Relaxed structures from a DFT study of the Σ37 (610)[001] symmetric tilt grain boundary in CsCl-type IrAl

They can include metastable forms and reference structures, such as a clean host or a free molecule. Learned potentials proposed many of the starting structures, and made any amorphous part.

One form of the boundary (60 Al and 60 Ir atoms), relaxed in r2SCAN:
120
Lattice="2.9936 0 0 0 18.2094 0 0 0 30.3922" pbc="T T T"
Ir 1.497 13.773 0.009
Al 0 3.214 0.432
Ir 1.497 10.829 0.522
Al 0 0.28 0.863
Ir 1.497 7.878 1.158
Al 0 15.501 1.304
Ir 1.497 4.924 1.696
Al 0 12.546 1.773
Ir 1.497 2.01 2.15
Al 0 9.629 2.315
Ir 1.497 17.29 2.544
Al 0 6.626 2.946
Ir 1.497 14.242 2.913
Al 0 3.704 3.509
Ir 1.497 11.328 3.508
Al 0 0.878 3.918
Ir 1.497 8.448 4.063
Al 0 16.007 4.152
Ir 1.497 5.4 4.749
Al 0 12.936 4.9
Ir 1.497 2.575 5.343
Al 0 10.303 5.444
Ir 1.497 17.78 5.485
Al 0 7.192 5.665
Ir 1.497 14.765 5.667
Al 0 1.171 6.97
Al 0 4.273 6.97
Ir 1.497 8.847 6.97
Ir 1.497 11.977 6.97
Al 0 16.323 6.97
Al 0 7.192 8.275
Ir 1.497 14.765 8.274
Al 0 10.303 8.496
Ir 1.497 17.78 8.456
Ir 1.497 2.575 8.598
Al 0 12.936 9.041
Ir 1.497 5.4 9.191
Al 0 16.007 9.788
Ir 1.497 8.448 9.877
Al 0 0.878 10.023
Al 0 3.704 10.432
Ir 1.497 11.328 10.433
Al 0 6.626 10.995
Ir 1.497 14.242 11.028
Ir 1.497 17.29 11.396
Al 0 9.629 11.626
Ir 1.497 2.01 11.79
Ir 1.497 4.924 12.245
Al 0 12.546 12.167
Al 0 15.501 12.637
Ir 1.497 7.878 12.783
Al 0 0.28 13.077
Ir 1.497 10.829 13.418
Al 0 3.214 13.508
Ir 1.497 13.773 13.931
Al 0 6.145 13.98
Ir 1.497 16.734 14.343
Al 0 9.105 14.568
Ir 1.497 1.476 14.794
Ir 1.497 4.437 15.205
Al 0 12.064 15.157
Al 0 14.995 15.628
Ir 1.497 7.38 15.718
Al 0 17.93 16.059
Ir 1.497 10.331 16.354
Al 0 2.708 16.5
Ir 1.497 13.286 16.892
Al 0 5.663 16.97
Ir 1.497 16.2 17.346
Al 0 8.581 17.511
Ir 1.497 0.92 17.74
Ir 1.497 3.967 18.109
Al 0 11.584 18.142
Ir 1.497 6.882 18.704
Al 0 14.506 18.705
Al 0 17.332 19.114
Al 0 2.202 19.349
Ir 1.497 9.762 19.259
Ir 1.497 12.81 19.945
Al 0 5.273 20.096
Ir 1.497 15.635 20.539
Al 0 7.907 20.64
Ir 1.497 0.43 20.681
Ir 1.497 3.444 20.863
Al 0 11.017 20.861
Al 0 1.886 22.166
Ir 1.497 6.232 22.166
Ir 1.497 9.362 22.166
Al 0 13.936 22.166
Al 0 17.038 22.166
Ir 1.497 3.444 23.47
Al 0 11.017 23.471
Ir 1.497 0.43 23.652
Al 0 7.907 23.692
Ir 1.497 15.635 23.794
Al 0 5.273 24.237
Ir 1.497 12.81 24.388
Al 0 2.202 24.984
Ir 1.497 9.762 25.073
Al 0 17.332 25.219
Ir 1.497 6.882 25.629
Al 0 14.506 25.628
Ir 1.497 3.967 26.224
Al 0 11.584 26.191
Ir 1.497 0.92 26.592
Al 0 8.581 26.822
Ir 1.497 16.2 26.987
Al 0 5.663 27.363
Ir 1.497 13.286 27.441
Al 0 2.708 27.833
Ir 1.497 10.331 27.979
Al 0 17.93 28.273
Ir 1.497 7.38 28.614
Al 0 14.995 28.705
Ir 1.497 4.437 29.128
Al 0 12.064 29.176
Ir 1.497 1.476 29.539
Al 0 9.105 29.764
Ir 1.497 16.734 29.99
Al 0 6.145 30.353

One form of the boundary (118 Al and 118 Ir atoms), relaxed in r2SCAN:
236
Lattice="5.9872 0 0 2.9936 18.2094 0 0 0 29.9436" pbc="T T T"
Ir 4.49 10.452 0.182
Ir 7.482 10.453 0.182
Al 2.992 18.063 0.347
Al 5.984 18.063 0.347
Ir 1.494 7.503 0.671
Ir 4.49 7.503 0.671
Al 2.994 15.103 0.893
Al 5.983 15.105 0.895
Ir 1.494 4.549 1.101
Ir 4.489 4.549 1.102
Al 2.993 12.177 1.405
Al 5.985 12.176 1.408
Ir 1.494 1.594 1.557
Ir 4.489 1.594 1.557
Al 2.992 9.237 1.915
Al 5.985 9.236 1.915
Ir 4.488 16.835 2.101
Ir 7.483 16.834 2.099
Al 2.992 6.281 2.374
Al 5.984 6.28 2.377
Ir 4.488 13.888 2.64
Ir 7.484 13.888 2.641
Al 2.994 3.326 2.804
Al 5.983 3.328 2.806
Ir 4.487 10.968 3.154
Ir 7.482 10.968 3.154
Al 2.994 0.373 3.278
Al 5.985 0.374 3.278
Ir 1.494 8.013 3.622
Ir 4.487 8.014 3.622
Al 2.993 15.581 3.877
Al 5.987 15.58 3.875
Ir 1.498 5.027 4.041
Ir 4.483 5.029 4.044
Al 2.991 12.681 4.443
Al 5.986 12.682 4.441
Ir 1.497 2.095 4.5
Ir 4.49 2.093 4.501
Al 2.989 9.789 4.919
Al 5.983 9.795 4.909
Ir 4.492 17.393 4.984
Ir 7.484 17.391 4.984
Al 2.986 6.723 5.328
Al 5.984 6.724 5.329
Ir 4.49 14.366 5.694
Ir 7.483 14.366 5.695
Al 2.985 3.775 5.822
Al 5.994 3.768 5.806
Ir 4.488 11.507 6.204
Ir 7.48 11.507 6.204
Al 2.991 1.012 6.313
Al 6 0.993 6.297
Ir 1.481 8.497 6.521
Ir 4.494 8.496 6.521
Al 2.995 16.166 6.618
Al 5.988 16.169 6.618
Ir 1.471 5.435 7.006
Ir 4.493 5.431 6.995
Ir 1.495 2.695 7.643
Ir 4.52 2.678 7.583
Al 2.992 13.369 7.822
Al 5.984 13.377 7.829
Ir 7.491 17.879 7.848
Al 2.99 10.244 7.891
Al 5.983 10.241 7.895
Ir 4.493 17.877 7.851
Al 2.984 7.129 8.043
Al 5.976 7.044 8.117
Al 2.996 16.336 9.192
Al 5.995 16.336 9.193
Al 3.005 1.274 9.314
Al 5.987 1.33 9.303
Ir 5.898 4.575 9.327
Al 3.179 4.198 9.401
Ir 1.493 8.722 9.377
Ir 4.483 8.721 9.377
Ir 4.489 11.8 9.375
Ir 7.482 11.801 9.374
Ir 4.496 14.602 10.14
Ir 7.486 14.601 10.142
Al 5.982 6.932 10.585
Al 2.988 7.019 10.646
Ir 4.495 17.675 10.719
Ir 7.491 17.679 10.721
Al 2.991 10.104 10.875
Al 5.984 10.1 10.872
Ir 1.493 2.476 11.067
Ir 4.52 2.471 11.095
Al 2.996 12.883 11.283
Al 5.988 12.882 11.284
Ir 1.488 5.258 11.652
Ir 4.495 5.262 11.68
Al 2.998 15.855 11.877
Al 5.991 15.858 11.876
Ir 1.485 8.296 12.233
Ir 4.498 8.294 12.234
Al 5.999 0.742 12.34
Al 2.996 0.764 12.324
Ir 7.484 11.218 12.65
Ir 4.491 11.218 12.65
Al 2.992 3.588 12.857
Al 5.996 3.583 12.866
Ir 4.493 14.137 13.121
Ir 7.486 14.137 13.121
Al 2.989 6.507 13.383
Al 5.992 6.509 13.386
Ir 4.495 17.141 13.595
Ir 7.486 17.14 13.594
Al 2.994 9.494 13.909
Al 5.987 9.499 13.919
Ir 1.501 1.881 14.135
Ir 4.494 1.879 14.136
Al 2.995 12.434 14.359
Al 5.989 12.434 14.36
Ir 4.488 4.814 14.649
Ir 1.501 4.811 14.65
Al 2.996 15.391 14.797
Al 5.99 15.39 14.799
Ir 1.498 7.756 15.153
Ir 4.491 7.757 15.153
Al 2.997 0.146 15.319
Al 5.989 0.146 15.319
Ir 4.491 10.707 15.642
Ir 7.486 10.706 15.643
Al 2.997 3.104 15.867
Al 5.987 3.106 15.865
Ir 4.491 13.66 16.073
Ir 7.487 13.661 16.072
Al 2.996 6.033 16.38
Al 5.988 6.032 16.377
Ir 4.491 16.616 16.528
Ir 7.487 16.615 16.528
Al 2.996 8.973 16.887
Al 5.989 8.973 16.887
Ir 1.498 1.375 17.071
Ir 4.493 1.374 17.073
Al 2.997 11.93 17.349
Al 5.989 11.928 17.346
Ir 1.497 4.321 17.613
Ir 4.493 4.322 17.612
Al 2.997 14.882 17.777
Al 5.987 14.883 17.776
Ir 1.499 7.242 18.126
Ir 4.494 7.242 18.126
Al 2.995 17.836 18.25
Al 5.987 17.836 18.25
Ir 4.494 10.196 18.594
Ir 7.487 10.196 18.594
Al 2.994 2.629 18.847
Al 5.988 2.628 18.848
Ir 4.497 13.18 19.016
Ir 7.483 13.182 19.012
Al 2.995 5.527 19.413
Al 5.989 5.529 19.415
Ir 4.491 16.116 19.472
Ir 7.483 16.114 19.472
Al 2.998 8.414 19.881
Al 5.991 8.42 19.891
Ir 1.497 0.819 19.956
Ir 4.489 0.816 19.956
Al 2.997 11.485 20.301
Al 5.995 11.487 20.3
Ir 1.498 3.844 20.667
Ir 4.491 3.844 20.665
Al 2.987 14.441 20.777
Al 5.996 14.434 20.794
Ir 1.501 6.703 21.176
Ir 4.493 6.703 21.175
Al 2.981 17.216 21.269
Al 5.99 17.197 21.285
Ir 4.487 9.713 21.492
Ir 7.499 9.712 21.493
Al 2.993 2.04 21.589
Al 5.986 2.044 21.59
Ir 4.487 12.778 21.967
Ir 7.51 12.774 21.977
Ir 4.461 15.532 22.555
Ir 7.486 15.515 22.615
Ir 1.49 0.331 22.82
Ir 4.487 0.333 22.823
Al 2.996 4.832 22.801
Al 5.989 4.841 22.793
Al 2.998 7.969 22.866
Al 5.991 7.966 22.863
Al 5.996 11.08 23.015
Al 3.005 11.166 23.089
Al 2.986 1.873 24.164
Al 5.985 1.874 24.164
Ir 1.499 6.408 24.346
Ir 4.492 6.409 24.347
Ir 4.498 9.488 24.349
Ir 7.488 9.487 24.349
Ir 3.083 13.634 24.298
Al 2.994 16.879 24.275
Al 5.976 16.936 24.286
Al 5.802 14.011 24.373
Ir 1.495 3.608 25.114
Ir 4.485 3.608 25.111
Al 5.993 11.19 25.618
Al 2.999 11.277 25.557
Ir 1.489 0.53 25.693
Ir 4.486 0.534 25.691
Al 2.997 8.109 25.844
Al 5.99 8.105 25.847
Ir 7.488 15.734 26.039
Ir 4.461 15.738 26.067
Al 2.993 5.327 26.256
Al 5.985 5.326 26.254
Ir 7.493 12.952 26.623
Ir 4.486 12.948 26.652
Al 2.99 2.351 26.848
Al 5.983 2.355 26.849
Ir 4.483 9.915 27.206
Ir 7.495 9.913 27.205
Al 5.985 17.445 27.296
Al 2.982 17.467 27.311
Ir 1.497 6.991 27.622
Ir 4.49 6.991 27.622
Al 2.985 14.626 27.838
Al 5.988 14.621 27.829
Ir 1.495 4.073 28.092
Ir 4.488 4.073 28.093
Al 2.989 11.701 28.358
Al 5.992 11.702 28.355
Ir 1.494 1.069 28.566
Ir 4.485 1.068 28.567
Al 2.994 8.71 28.891
Al 5.987 8.716 28.881
Ir 4.487 16.33 29.108
Ir 7.48 16.328 29.107
Al 2.992 5.775 29.332
Al 5.986 5.776 29.331
Ir 4.492 13.395 29.621
Ir 7.48 13.398 29.622
Al 2.991 2.819 29.771
Al 5.985 2.818 29.769

One form of the boundary (122 Al and 122 Ir atoms), relaxed in r2SCAN:
244
Lattice="5.9872 0 0 0 18.2094 0 0 0 30.9836" pbc="T T T"
Al 1.496 2.99 0.291
Al 4.491 2.992 0.286
Ir 2.994 10.616 0.465
Ir 5.986 10.616 0.464
Al 1.495 0.042 0.77
Al 4.492 0.038 0.777
Ir 0 7.663 1.046
Ir 2.992 7.663 1.039
Al 1.498 15.294 1.247
Al 4.488 15.297 1.242
Ir 2.993 4.706 1.527
Ir 5.986 4.709 1.538
Al 1.496 12.35 1.702
Al 4.49 12.35 1.706
Ir -0.001 1.769 1.994
Ir 2.994 1.773 2.018
Al 1.499 9.389 2.236
Al 4.486 9.385 2.234
Ir 0.004 17.055 2.499
Ir 2.989 17.06 2.505
Al 1.499 6.41 2.793
Al 4.486 6.414 2.796
Ir 2.997 14.066 2.911
Ir 5.983 14.064 2.908
Al 1.502 3.487 3.301
Al 4.484 3.487 3.301
Ir 2.994 11.11 3.418
Ir 5.986 11.1 3.418
Al 1.5 0.598 3.783
Al 4.487 0.598 3.783
Ir 0.003 8.174 3.994
Ir 2.988 8.183 3.994
Al 1.5 15.834 4.2
Al 4.488 15.865 4.166
Ir 2.993 5.189 4.451
Ir 5.986 5.179 4.534
Al 1.496 12.799 4.653
Al 4.488 12.806 4.716
Ir 0 2.286 5.025
Ir 2.993 2.292 5.068
Al 4.485 9.899 5.223
Al 1.5 9.944 5.261
Ir 0.002 17.62 5.484
Ir 2.993 17.609 5.489
Al 1.447 6.912 5.714
Al 4.538 6.918 5.715
Ir 3.02 14.587 5.738
Ir 5.964 14.601 5.734
Al 1.379 3.957 6.453
Al 4.607 3.957 6.452
Ir 3.042 11.573 6.498
Ir 5.935 11.607 6.474
Al 1.473 1.203 6.964
Al 4.515 1.2 6.963
Ir 0.006 8.716 6.965
Ir 2.988 8.681 6.973
Al 1.497 16.303 7.068
Al 4.492 16.3 7.056
Ir 2.993 5.702 7.202
Al 1.497 13.346 7.237
Ir 2.995 2.963 8.186
Al 4.549 7.237 8.449
Al 1.441 7.243 8.451
Al 4.48 10.222 8.509
Al 1.499 10.432 8.495
Al 4.502 12.814 8.518
Ir 3.015 14.88 8.503
Ir 5.97 14.885 8.503
Ir 0 17.932 8.514
Ir 2.995 17.954 8.511
Ir 0.001 2.81 8.655
Ir 0.001 5.594 9.646
Ir 2.995 5.624 9.743
Al 1.495 13.298 9.747
Al 1.503 16.272 9.949
Ir 0.005 8.64 10.016
Ir 2.989 8.638 10.007
Al 4.488 16.27 9.963
Al 1.519 1.132 10.079
Al 4.47 1.13 10.082
Ir 3.038 11.527 10.509
Ir 5.944 11.521 10.514
Al 1.537 3.795 10.571
Al 4.453 3.795 10.571
Al 1.483 6.847 11.284
Al 4.505 6.855 11.28
Ir 3.019 14.531 11.264
Ir 5.963 14.53 11.265
Ir 0.002 17.542 11.549
Ir 2.993 17.541 11.559
Al 1.502 9.868 11.734
Al 4.486 9.827 11.769
Ir 0.001 2.205 11.987
Ir 2.994 2.194 12.015
Al 1.497 12.737 12.346
Al 4.491 12.742 12.285
Ir 0 5.109 12.535
Ir 2.995 5.107 12.555
Al 1.498 15.757 12.819
Al 4.49 15.788 12.854
Ir 0.004 8.109 13
Ir 2.99 8.11 13
Al 1.495 0.516 13.268
Al 4.494 0.517 13.268
Ir 0 11.037 13.58
Ir 2.995 11.039 13.577
Al 1.5 3.408 13.726
Al 4.488 3.408 13.727
Ir 2.997 13.995 14.099
Ir 5.984 13.994 14.098
Al 1.499 6.342 14.21
Al 4.489 6.346 14.207
Ir 0.005 16.977 14.528
Ir 2.99 16.973 14.542
Al 1.498 9.32 14.76
Al 4.49 9.316 14.762
Ir 0 1.694 15.029
Ir 2.994 1.686 15.046
Al 1.497 12.279 15.3
Al 4.491 12.28 15.296
Ir 0 4.634 15.476
Ir 2.995 4.633 15.483
Al 1.497 15.217 15.778
Al 4.491 15.22 15.783
Ir 0.001 7.593 15.956
Ir 2.994 7.594 15.957
Al 1.495 18.172 16.269
Al 4.493 18.167 16.262
Ir 0 10.547 16.537
Ir 2.995 10.546 16.531
Al 1.499 2.913 16.734
Al 4.489 2.915 16.739
Ir 0.001 13.5 17.03
Ir 2.994 13.504 17.019
Al 1.497 5.859 17.198
Al 4.491 5.86 17.194
Ir 0.001 16.441 17.485
Ir 2.994 16.437 17.51
Al 1.501 8.825 17.725
Al 4.488 8.82 17.727
Ir 2.998 1.149 17.996
Ir 5.983 1.154 17.991
Al 1.501 11.795 18.287
Al 4.488 11.799 18.284
Ir 0.004 4.146 18.4
Ir 2.99 4.144 18.402
Al 1.503 14.723 18.792
Al 4.485 14.723 18.793
Ir 0.002 7.109 18.91
Ir 2.994 7.1 18.91
Al 1.5 17.611 19.275
Al 4.487 17.612 19.275
Ir 2.999 10.026 19.486
Ir 5.984 10.036 19.486
Al 1.499 2.345 19.658
Al 4.487 2.376 19.691
Ir 2.994 13.02 19.943
Ir 0.001 13.03 20.026
Al 4.491 5.41 20.145
Al 1.499 5.403 20.208
Ir 0 15.923 20.517
Ir 2.994 15.917 20.559
Al 1.502 8.311 20.715
Al 4.487 8.266 20.753
Ir 2.994 0.6 20.981
Ir 5.986 0.589 20.976
Ir 0.023 3.609 21.225
Ir 2.967 3.622 21.23
Al 1.45 11.291 21.207
Al 4.54 11.298 21.206
Al 1.381 14.252 21.944
Al 4.608 14.252 21.945
Ir 0.052 6.603 21.966
Ir 2.946 6.636 21.99
Al 1.495 1.91 22.547
Ir 2.999 9.528 22.465
Ir 5.981 9.494 22.457
Al 1.472 17.009 22.454
Al 4.514 17.006 22.456
Al 4.49 1.906 22.56
Al 4.49 4.863 22.729
Ir 2.994 12.507 22.693
Ir 2.993 15.246 23.678
Al 1.438 10.973 23.941
Al 4.546 10.967 23.943
Ir 0 0.278 24.006
Ir 2.992 0.256 24.003
Ir 0.017 3.324 23.995
Ir 2.972 3.33 23.995
Al 1.486 5.395 24.01
Al 4.489 7.777 23.987
Al 1.508 7.987 24.001
Ir 5.986 15.4 24.147
Ir 5.986 12.615 25.138
Al 4.493 4.911 25.239
Ir 2.993 12.585 25.235
Al 4.485 1.937 25.441
Al 1.499 1.939 25.455
Ir 2.999 9.572 25.499
Ir 5.982 9.57 25.508
Al 1.517 17.08 25.574
Al 4.468 17.077 25.571
Ir 0.043 6.688 26.006
Ir 2.949 6.682 26.001
Al 1.535 14.415 26.063
Al 4.451 14.414 26.062
Ir 0.024 3.679 26.757
Ir 2.968 3.679 26.756
Al 1.482 11.355 26.772
Al 4.504 11.362 26.776
Ir 5.985 0.667 27.041
Ir 2.994 0.669 27.051
Al 4.485 8.342 27.226
Al 1.501 8.382 27.261
Ir 2.993 16.016 27.507
Ir 5.986 16.004 27.479
Al 1.496 5.467 27.776
Al 4.49 5.472 27.838
Ir 0 13.1 28.027
Ir 2.993 13.103 28.047
Al 1.497 2.421 28.346
Al 4.49 2.453 28.311
Ir 2.997 10.099 28.492
Ir 5.983 10.101 28.491
Al 1.494 17.693 28.76
Al 4.492 17.693 28.76
Ir 0 7.173 29.072
Ir 2.992 7.17 29.068
Al 1.499 14.802 29.218
Al 4.487 14.801 29.218
Ir 0.003 4.215 29.59
Ir 2.99 4.215 29.591
Al 1.498 11.863 29.699
Al 4.488 11.867 29.702
Ir 2.997 1.236 30.034
Ir 5.982 1.232 30.019
Al 1.497 8.893 30.254
Al 4.489 8.889 30.252
Ir 0 16.515 30.521
Ir 2.993 16.524 30.538
Al 1.496 5.929 30.788
Al 4.49 5.93 30.792
Ir 0 13.575 30.968
Ir 2.993 13.576 30.974

One form of the boundary (64 Al and 64 Ir atoms), relaxed in r2SCAN:
128
Lattice="2.9936 0 0 0 18.2094 0 0 0 32.4815" pbc="T T T"
Ir 0 16.193 0.035
Al 1.497 2.825 0.535
Ir 0 13.16 0.45
Ir 0 10.249 0.812
Al 1.497 17.968 1.173
Ir 0 7.411 1.272
Al 1.497 14.911 1.711
Ir 0 4.527 1.766
Al 1.497 11.941 2.16
Ir 0 1.529 2.304
Al 1.497 9.105 2.592
Ir 0 16.68 2.88
Al 1.497 6.268 3.024
Ir 0 13.683 3.418
Al 1.497 3.298 3.474
Ir 0 10.798 3.912
Al 1.497 0.241 4.011
Ir 0 7.96 4.372
Al 1.497 15.385 4.649
Ir 0 5.049 4.734
Ir 0 2.017 5.149
Al 1.497 12.461 5.265
Ir 0 17.17 5.726
Al 1.497 9.686 5.762
Al 1.497 6.844 6.106
Al 1.497 3.821 6.355
Ir 0 14.193 6.403
Al 1.497 0.696 6.826
Ir 0 11.357 7.121
Ir 0 8.506 7.53
Al 1.497 15.866 7.573
Ir 0 5.543 7.704
Ir 0 2.527 7.929
Al 1.497 12.974 8.595
Ir 0 17.665 8.607
Al 1.497 10.296 9.095
Al 1.497 7.275 9.183
Al 1.497 4.248 9.254
Ir 0 14.862 9.368
Al 1.497 1.212 9.455
Ir 0 2.83 10.713
Ir 0 5.825 10.713
Ir 0 8.853 10.713
Ir 0 11.935 10.713
Al 1.497 16.631 10.713
Al 1.497 1.212 11.97
Ir 0 14.862 12.057
Al 1.497 4.248 12.171
Al 1.497 7.275 12.243
Al 1.497 10.296 12.33
Al 1.497 12.974 12.83
Ir 0 17.665 12.818
Ir 0 2.527 13.496
Ir 0 5.543 13.721
Ir 0 8.506 13.895
Al 1.497 15.866 13.852
Ir 0 11.357 14.304
Al 1.497 0.696 14.599
Ir 0 14.193 15.022
Al 1.497 3.821 15.07
Al 1.497 6.844 15.319
Al 1.497 9.686 15.663
Ir 0 17.17 15.699
Al 1.497 12.461 16.16
Ir 0 2.017 16.276
Ir 0 5.049 16.691
Al 1.497 15.385 16.776
Ir 0 7.96 17.053
Al 1.497 0.241 17.414
Ir 0 10.798 17.513
Al 1.497 3.298 17.951
Ir 0 13.683 18.007
Al 1.497 6.268 18.401
Ir 0 16.68 18.545
Al 1.497 9.105 18.833
Ir 0 1.529 19.121
Al 1.497 11.941 19.265
Ir 0 4.527 19.659
Al 1.497 14.911 19.714
Ir 0 7.411 20.153
Al 1.497 17.968 20.252
Ir 0 10.249 20.613
Al 1.497 2.825 20.89
Ir 0 13.16 20.975
Ir 0 16.193 21.39
Al 1.497 5.749 21.506
Ir 0 1.039 21.967
Al 1.497 8.523 22.003
Al 1.497 11.366 22.346
Ir 0 4.016 22.644
Al 1.497 14.389 22.596
Al 1.497 17.513 23.067
Ir 0 6.852 23.362
Al 1.497 2.343 23.814
Ir 0 9.703 23.77
Ir 0 12.666 23.945
Ir 0 15.682 24.17
Ir 0 0.545 24.848
Al 1.497 5.235 24.835
Al 1.497 7.914 25.335
Al 1.497 10.934 25.423
Al 1.497 13.962 25.495
Ir 0 3.348 25.609
Al 1.497 16.998 25.696
Al 1.497 1.579 26.953
Ir 0 6.274 26.953
Ir 0 9.357 26.953
Ir 0 12.384 26.953
Ir 0 15.379 26.953
Al 1.497 16.998 28.21
Ir 0 3.348 28.298
Al 1.497 13.962 28.411
Al 1.497 10.934 28.483
Al 1.497 7.914 28.571
Ir 0 0.545 29.059
Al 1.497 5.235 29.071
Ir 0 15.682 29.736
Ir 0 12.666 29.962
Al 1.497 2.343 30.093
Ir 0 9.703 30.136
Ir 0 6.852 30.545
Al 1.497 17.513 30.84
Ir 0 4.016 31.263
Al 1.497 14.389 31.311
Al 1.497 11.366 31.56
Ir 0 1.039 31.94
Al 1.497 8.523 31.904
Al 1.497 5.749 32.401

One form of the boundary (60 Al and 60 Ir atoms), relaxed in r2SCAN:
120
Lattice="2.9936 0 0 0 18.2094 0 0 0 30.54" pbc="T T T"
Al 1.497 4.611 0.235
Ir 0 12.228 0.158
Al 1.497 1.683 0.642
Ir 0 9.265 0.835
Al 1.497 16.944 1
Al 1.497 13.948 1.4
Ir 0 6.326 1.486
Al 1.497 10.981 1.95
Ir 0 3.409 1.958
Ir 0 0.494 2.325
Ir 0 15.737 2.639
Al 1.497 7.985 2.705
Ir 0 12.683 3.017
Al 1.497 5.123 3.304
Al 1.497 2.243 3.723
Ir 0 9.756 3.772
Al 1.497 17.513 3.976
Al 1.497 14.461 4.22
Ir 0 6.806 4.602
Al 1.497 11.439 4.984
Ir 0 3.909 5.06
Ir 0 0.99 5.391
Ir 0 16.239 5.523
Al 1.497 8.618 5.611
Ir 0 13.252 5.724
Al 1.497 5.587 6.596
Al 1.497 2.678 6.897
Ir 0 10.313 6.878
Al 1.497 14.825 6.999
Al 1.497 17.822 6.968
Ir 0 13.339 8.312
Ir 0 4.261 8.357
Al 1.497 8.732 8.382
Ir 0 16.332 8.444
Ir 0 1.137 8.475
Al 1.497 11.469 8.868
Ir 0 7.019 9.475
Al 1.497 14.588 9.783
Al 1.497 17.678 9.949
Al 1.497 2.528 10.042
Ir 0 9.918 10.224
Al 1.497 5.207 10.47
Ir 0 12.822 10.982
Al 1.497 8.103 11.264
Ir 0 15.89 11.331
Ir 0 0.672 11.572
Ir 0 3.551 11.942
Al 1.497 11.108 12.014
Ir 0 6.435 12.484
Al 1.497 14.086 12.564
Al 1.497 17.141 12.912
Ir 0 9.391 13.156
Al 1.497 1.871 13.255
Al 1.497 4.738 13.687
Ir 0 12.354 13.824
Ir 0 15.341 14.233
Al 1.497 7.669 14.26
Ir 0 0.087 14.594
Al 1.497 10.638 14.95
Ir 0 3.018 15.001
Ir 0 5.981 15.428
Al 1.497 13.598 15.505
Al 1.497 16.527 15.912
Ir 0 8.944 16.105
Al 1.497 1.266 16.27
Al 1.497 4.261 16.67
Ir 0 11.883 16.756
Al 1.497 7.228 17.22
Ir 0 14.801 17.228
Ir 0 17.716 17.595
Ir 0 2.472 17.909
Al 1.497 10.224 17.975
Ir 0 5.526 18.287
Al 1.497 13.086 18.574
Ir 0 8.454 19.042
Al 1.497 15.966 18.993
Al 1.497 0.697 19.246
Al 1.497 3.749 19.49
Ir 0 11.403 19.872
Al 1.497 6.771 20.254
Ir 0 14.3 20.33
Ir 0 17.219 20.661
Ir 0 1.971 20.793
Al 1.497 9.591 20.881
Ir 0 4.957 20.994
Al 1.497 12.622 21.865
Ir 0 7.897 22.148
Al 1.497 0.387 22.238
Al 1.497 15.532 22.167
Al 1.497 3.384 22.269
Ir 0 4.87 23.582
Ir 0 13.948 23.627
Ir 0 1.877 23.714
Al 1.497 9.477 23.652
Ir 0 17.073 23.745
Al 1.497 6.74 24.138
Ir 0 11.19 24.745
Al 1.497 3.621 25.053
Al 1.497 0.531 25.219
Al 1.497 15.681 25.312
Ir 0 8.291 25.494
Al 1.497 13.002 25.74
Ir 0 5.387 26.252
Al 1.497 10.107 26.534
Ir 0 2.32 26.601
Ir 0 17.537 26.842
Ir 0 14.658 27.212
Al 1.497 7.102 27.284
Al 1.497 4.123 27.834
Ir 0 11.774 27.754
Al 1.497 1.068 28.182
Ir 0 8.818 28.426
Al 1.497 16.338 28.525
Al 1.497 13.471 28.957
Ir 0 5.855 29.094
Ir 0 2.868 29.503
Al 1.497 10.54 29.53
Ir 0 18.122 29.864
Al 1.497 7.571 30.22
Ir 0 15.192 30.271
